Relaxed surfaces of LuN (Fm-3m)

Miller indices refer to the conventional cell with roughly a = 4.7 Å. A slab's termination, or an adsorbate's site, needn't be the most stable one. Unless it was free, the lattice is the bulk crystal's, which may come from another functional.

A (100) slab (7 Lu and 7 N atoms), relaxed in r2SCAN:
14
Lattice="3.3498 0 0 0 3.3498 0 0 0 29.4518" pbc="T T F"
Lu 0 0 7.682
N 1.675 1.675 7.705
N 0 0 9.977
Lu 1.675 1.675 9.992
Lu 0 0 12.359
N 1.675 1.675 12.363
N 0 0 14.726
Lu 1.675 1.675 14.726
Lu 0 0 17.093
N 1.675 1.675 17.089
N 0 0 19.475
Lu 1.675 1.675 19.46
N 1.675 1.675 21.746
Lu 0 0 21.77
